Relaxed point defects in Ag2CdSnTe3S (Cm)

Each is one defect in a periodic cell, named by the atoms that it adds and removes. Nearby atoms may have rearranged, and its site needn't be the most stable one. Unless it was free, the lattice is the bulk crystal's, which may come from another functional.

Sn in place of one S atom (Ag12Cd6S5Sn7Te18, charge -2), relaxed in r2SCAN+rVV10:
48
Lattice="4.2886 8.9203 -6.316 4.4285 8.9203 6.3143 8.7171 -8.9203 -0.0017" pbc="T T T"
Sn 4.484 8.908 -5.36
S 8.627 4.433 -4.745
Sn 11.181 0.026 -3.46
Cd 6.381 8.94 -3.398
Cd 10.774 4.397 -3.317
Sn 6.647 4.482 -3.261
Te 2.259 2.276 -1.759
Te 10.838 -2.171 -1.696
Te 10.92 6.721 -1.672
Te 10.951 11.155 -1.713
Te 6.486 -2.3 -1.643
Te 6.489 2.248 -1.621
Te 10.801 2.154 -1.64
Te 15.267 6.627 -1.648
Te 6.549 6.705 -1.608
Te 6.535 11.17 -1.602
Ag 8.749 -6.55 -0.185
Ag 8.782 15.43 -0.153
Ag 8.677 -1.871 -0.054
Ag 8.771 10.804 -0.077
Ag 12.985 2.489 -0.03
Ag 4.284 6.438 -0.044
Ag 8.75 7.017 0.004
Ag 4.335 -2.483 0.095
Ag 8.642 1.976 0.064
Ag 4.318 2.422 0.095
Ag 13.067 6.517 0.06
Ag 13.066 11.334 0.075
Te 8.798 4.512 1.181
Te 8.739 -4.305 1.306
Te 4.506 8.92 1.27
Te 8.88 13.196 1.346
Te 4.543 -0.022 1.378
Te 13.131 8.924 1.423
S 4.272 4.468 1.518
S 13.034 4.468 1.515
S 8.805 0.012 1.571
S 8.712 8.93 1.571
Cd 6.487 4.417 2.802
Sn 10.99 4.435 2.932
Cd 15.209 4.56 2.875
Sn 6.789 -0.004 2.976
Cd 10.972 -0.032 2.98
Sn 2.261 4.424 2.985
Sn 6.695 8.911 2.987
Cd 10.849 8.896 3.009
Te 10.949 2.246 4.647
Te 6.704 6.627 4.553

Sn in place of one S atom (Ag12Cd6S5Sn7Te18, charge -1, atomic moments summing to 0.6 μB), relaxed in r2SCAN+rVV10:
48
Lattice="4.2886 8.9203 -6.316 4.4285 8.9203 6.3143 8.7171 -8.9203 -0.0017" pbc="T T T"
Sn 4.506 8.92 -5.324
S 8.623 4.43 -4.74
Sn 11.142 -0.002 -3.431
Cd 6.404 8.914 -3.351
Cd 10.775 4.393 -3.3
Sn 6.652 4.478 -3.256
Te 2.337 2.254 -1.78
Te 10.802 -2.175 -1.669
Te 15.184 6.626 -1.699
Te 10.918 6.71 -1.668
Te 10.915 11.15 -1.69
Te 6.494 -2.292 -1.644
Te 10.798 2.138 -1.642
Te 6.493 2.254 -1.624
Te 6.548 6.67 -1.585
Te 6.548 11.184 -1.604
Ag 8.756 -6.597 -0.356
Ag 8.793 15.496 -0.34
Ag 8.651 -1.976 0.031
Ag 12.987 2.497 -0.044
Ag 4.263 6.44 -0.039
Ag 8.749 7.006 0.017
Ag 8.747 10.924 0.013
Ag 4.378 -2.475 0.139
Ag 8.65 1.971 0.071
Ag 4.358 2.43 0.132
Ag 13.042 6.502 0.086
Ag 13.03 11.335 0.087
Te 8.835 4.502 1.206
Te 4.498 8.929 1.244
Te 8.767 -4.451 1.316
Te 8.877 13.364 1.344
Te 4.549 -0.015 1.396
Te 13.131 8.918 1.411
S 4.286 4.481 1.533
S 13.028 4.452 1.525
S 8.717 8.957 1.54
S 8.771 -0.012 1.55
Cd 6.511 4.409 2.834
Cd 10.953 -0.028 2.935
Sn 11.006 4.458 2.95
Cd 15.199 4.559 2.904
Sn 6.696 8.921 2.94
Sn 6.785 -0.005 2.997
Sn 2.286 4.41 2.986
Cd 10.845 8.906 3
Te 6.789 6.667 4.528
Te 10.87 2.25 4.603

Sn in place of one Te atom (Ag12Cd6S6Sn7Te17, charge -2), loosely relaxed in r2SCAN+rVV10:
48
Lattice="4.2886 8.9203 -6.316 4.4285 8.9203 6.3143 8.7171 -8.9203 -0.0017" pbc="T T T"
S 12.936 -0.079 -4.828
S 8.668 4.472 -4.792
Cd 6.717 8.534 -3.941
Sn 10.97 -0.059 -3.357
Cd 10.872 4.492 -3.385
Sn 6.703 4.469 -3.305
Te 6.62 10.869 -2.034
Te 10.744 -2.288 -1.711
Te 2.067 2.178 -1.696
Te 10.912 2.174 -1.72
Te 15.16 6.603 -1.687
Te 6.491 6.729 -1.717
Te 10.914 6.718 -1.673
Te 10.93 11.018 -1.717
Te 6.568 2.367 -1.571
Te 6.041 -1.743 -1.014
Ag 13.247 2.325 -0.231
Ag 4.231 2.77 -0.134
Ag 4.254 6.441 -0.096
Ag 8.638 10.835 -0.139
Ag 8.568 -6.962 0.049
Ag 8.576 -1.915 0.011
Ag 8.681 6.896 -0.005
Ag 13.057 11.381 0.009
Ag 8.586 15.737 0.011
Ag 8.795 2.019 0.092
Ag 13.01 6.411 0.12
Ag 3.64 -2.27 0.532
Sn 4.772 0.247 0.799
Te 8.884 -4.45 1.243
S 13.182 4.261 1.348
Te 4.554 8.881 1.281
Te 8.918 13.28 1.281
Te 9.003 4.487 1.364
Te 13.086 8.906 1.372
S 8.754 8.922 1.528
S 8.935 0.019 1.597
S 4.384 4.551 1.566
Sn 6.759 -0.069 2.805
Cd 15.244 4.393 2.804
Cd 6.661 4.33 2.882
Cd 11.041 0.064 3.049
Sn 2.366 4.389 2.974
Sn 6.761 8.882 2.97
Sn 11.344 4.841 3.102
Cd 10.829 8.945 3.121
Te 10.939 2.376 4.612
Te 6.472 6.64 4.565

Cd in place of one Ag atom (Ag23Cd13S12Sn12Te36, charge +1), relaxed in r2SCAN+rVV10:
96
Lattice="-0.0699 13.3805 -6.3151 -8.5772 0 12.6319 8.857 0 12.6285" pbc="T T T"
Te 2.138 11.135 -1.679
Te -2.192 11.176 -1.69
Cd -0.016 2.039 -0.087
Ag -0.046 6.952 -0.02
Ag -0.046 10.898 0.018
Te 0.156 4.497 1.335
Te 0.173 13.372 1.274
S 0.008 0.036 1.509
S 0.007 8.908 1.527
S -4.364 13.377 1.531
S 4.357 13.374 1.521
Cd 2.206 8.918 2.904
Cd -2.159 13.371 2.907
Sn -2.016 0.017 2.986
Sn 2.426 4.434 3.009
Cd -2.225 4.471 2.952
Sn -1.979 8.923 2.98
Sn 2.377 13.368 2.984
Te 2.211 2.225 4.647
Te -2.126 6.718 4.644
Te 2.208 6.661 4.627
Te -6.494 11.139 4.645
Te -2.134 11.132 4.635
Te 6.577 11.116 4.639
Te 2.216 11.156 4.635
Te -2.14 2.217 4.652
Ag -4.342 1.982 6.331
Ag 4.388 1.977 6.32
Ag 0.021 2.467 6.338
Ag 0.034 6.442 6.333
Ag -4.326 6.927 6.326
Ag 4.375 6.924 6.316
Ag -4.32 10.876 6.32
Ag 4.376 10.884 6.314
Ag 0.026 11.386 6.324
Te 4.605 4.447 7.587
Te -4.106 4.451 7.589
Te 0.248 8.916 7.585
Te -4.099 13.348 7.592
Te 4.589 13.359 7.578
S 0.078 4.456 7.843
S -4.284 8.906 7.848
S 4.429 8.906 7.836
S 0.074 13.373 7.836
Cd -6.441 4.518 9.196
Cd 2.268 4.461 9.225
Cd -2.082 8.911 9.219
Cd 6.619 8.927 9.213
Cd -6.407 13.368 9.23
Cd 2.253 13.372 9.228
Sn -1.901 4.458 9.301
Sn 6.821 4.506 9.27
Sn -6.266 8.926 9.297
Sn 2.448 8.915 9.295
Sn -1.895 13.369 9.305
Te -6.313 2.207 10.906
Te -2.053 2.238 10.943
Te 2.297 2.21 10.943
Te 6.572 2.24 10.9
Te -2.062 6.672 10.949
Te 2.291 6.703 10.945
Te 2.297 11.127 10.949
Te -2.073 11.155 10.948
Te -6.415 6.715 10.957
Te 6.634 6.683 10.958
Ag 0.108 1.977 12.636
Ag -4.248 6.449 12.637
Ag 4.44 6.451 12.642
Ag 0.101 6.927 12.632
Ag 0.094 10.883 12.623
Ag -4.267 11.387 12.634
Ag 4.464 11.394 12.629
Ag -4.199 2.451 12.693
Ag 4.416 2.461 12.683
Te 0.309 4.452 13.896
Te -4.04 8.919 13.907
Te 4.676 8.924 13.898
Te 0.302 13.377 13.881
S -4.203 4.464 14.154
S 4.484 4.467 14.158
S 0.145 8.911 14.152
Cd -2.003 4.457 15.543
Cd 2.338 8.897 15.525
Cd -2.024 13.309 15.506
Sn 2.498 4.459 15.617
Sn -1.833 8.903 15.611
Sn 2.501 13.314 15.585
Te -2.004 2.207 17.263
Te 2.365 2.24 17.259
Te -1.999 6.699 17.271
Te 2.369 6.671 17.271
Ag 0.164 2.479 18.937
Ag 0.167 11.402 18.948
Ag 0.173 6.459 18.954
Te 0.38 8.932 20.225
S 0.225 4.46 20.458

Ag in place of one Cd atom (Ag25Cd11S12Sn12Te36, charge -1), relaxed in r2SCAN+rVV10:
96
Lattice="-0.0699 13.3805 -6.3151 -8.5772 0 12.6319 8.857 0 12.6285" pbc="T T T"
S -0.061 13.379 -4.784
Te -2.197 11.182 -1.685
Te 2.141 11.193 -1.709
Ag -0.058 1.979 0.037
Ag -0.026 6.924 0.013
Ag -0.01 10.899 -0.011
Te 0.179 4.458 1.296
S -0.003 8.92 1.521
S 4.357 13.375 1.518
Sn -1.957 0 2.945
Cd -2.154 4.447 2.917
Cd 2.195 8.914 2.895
Sn 2.375 4.419 3.03
Sn -1.975 8.925 2.99
Sn 2.369 13.379 2.967
Te -2.125 2.199 4.632
Te 2.227 2.173 4.587
Te -2.147 6.706 4.638
Te 2.228 6.685 4.626
Te -2.163 11.136 4.649
Te 6.589 11.129 4.631
Te -6.506 11.169 4.647
Te 2.221 11.164 4.622
Ag -4.316 1.981 6.316
Ag 4.354 1.985 6.305
Ag 0.081 2.497 6.282
Ag 0.034 6.448 6.311
Ag -4.339 6.935 6.34
Ag 4.39 6.929 6.319
Ag 4.387 10.908 6.319
Ag 0.022 11.393 6.314
Ag -4.346 10.924 6.36
Te 0.226 0.007 7.582
Te 4.6 4.449 7.583
Te -4.117 4.451 7.594
Te 0.233 8.921 7.599
Te -4.144 13.378 7.612
S -4.291 0 7.847
S 0.072 4.464 7.834
S 4.435 8.919 7.842
S -4.304 8.917 7.86
Cd -2.093 0.001 9.231
Cd -6.452 4.458 9.23
Cd 2.265 4.46 9.213
Cd -2.109 8.932 9.236
Cd 6.635 8.933 9.23
Ag -6.447 13.362 9.18
Sn -6.273 0.002 9.31
Sn -1.905 4.456 9.298
Sn 6.8 4.465 9.296
Sn 2.449 8.926 9.295
Sn -6.274 8.955 9.352
Te 2.29 2.215 10.941
Te 6.654 2.247 10.944
Te -6.42 6.694 10.947
Te 2.294 6.708 10.947
Te -2.067 11.182 10.946
Te -6.441 2.217 10.961
Te -2.092 2.25 10.959
Te -2.08 6.672 10.952
Te 6.659 6.679 10.955
Te 2.289 11.137 10.954
Ag 0.089 1.986 12.627
Ag 4.455 2.472 12.637
Ag 4.462 6.453 12.642
Ag 0.091 6.93 12.636
Ag 0.088 10.905 12.637
Ag -4.292 11.387 12.615
Ag 4.466 11.399 12.63
Ag -4.28 2.447 12.668
Ag -4.272 6.436 12.656
Te 4.648 -0.001 13.912
Te 0.303 4.455 13.912
Te -4.045 8.923 13.896
Te 4.668 8.926 13.916
Te 0.312 13.379 13.908
S 0.158 0.001 14.15
S -4.233 4.455 14.171
S 4.502 4.461 14.158
S 0.14 8.917 14.158
Cd 2.332 0.003 15.535
Cd -2.044 4.441 15.547
Cd 2.332 8.931 15.547
Cd -2.032 13.378 15.536
Sn -1.862 -0.001 15.57
Sn 2.516 4.458 15.611
Sn -1.849 8.914 15.612
Te -2 2.195 17.264
Te 2.362 2.249 17.268
Te -1.987 6.698 17.264
Te 2.359 6.673 17.266
Ag 0.157 2.474 18.947
Ag 0.171 6.454 18.968
Ag 0.154 11.397 18.984
Te 0.392 8.916 20.241
S 0.209 4.457 20.473
